Relaxed structures from a DFT study of a free-standing (210) film of 14 cation layers cut from rock salt (Fm-3m) MgO; bare

They can include metastable forms, forms that only their symmetry keeps from distorting, and reference structures, such as a clean host or a free molecule. Many lattices were held, and may come from another functional. Learned potentials proposed many of the starting structures, and made any amorphous part.

A film (14 Mg and 14 O atoms), relaxed in r2SCAN+rVV10:
28
Lattice="4.1869 0 0 2.0934 4.6811 0 0 0 26.2" pbc="T T F"
O 4.165 1.682 6.996
Mg 2.071 1.643 7.082
O 4.165 4.632 8.022
Mg 6.258 4.676 8.037
O 2.071 2.778 8.797
Mg 4.165 2.775 8.769
Mg 2.071 0.892 9.852
O 4.165 0.91 9.852
Mg 2.071 3.707 10.76
O 4.165 3.702 10.757
O 2.071 1.844 11.691
Mg 4.165 1.847 11.691
Mg 4.165 4.645 12.631
O 6.258 4.649 12.633
Mg 2.071 2.78 13.568
O 4.165 2.776 13.567
O 2.071 0.9 14.509
Mg 4.165 0.897 14.509
O 2.071 3.723 15.443
Mg 4.165 3.718 15.44
O 4.165 1.834 16.348
Mg 2.071 1.853 16.348
O 4.165 4.647 17.403
Mg 6.258 4.651 17.431
Mg 4.165 2.749 18.163
O 2.072 2.793 18.178
Mg 2.071 1.102 19.118
O 4.165 1.062 19.204
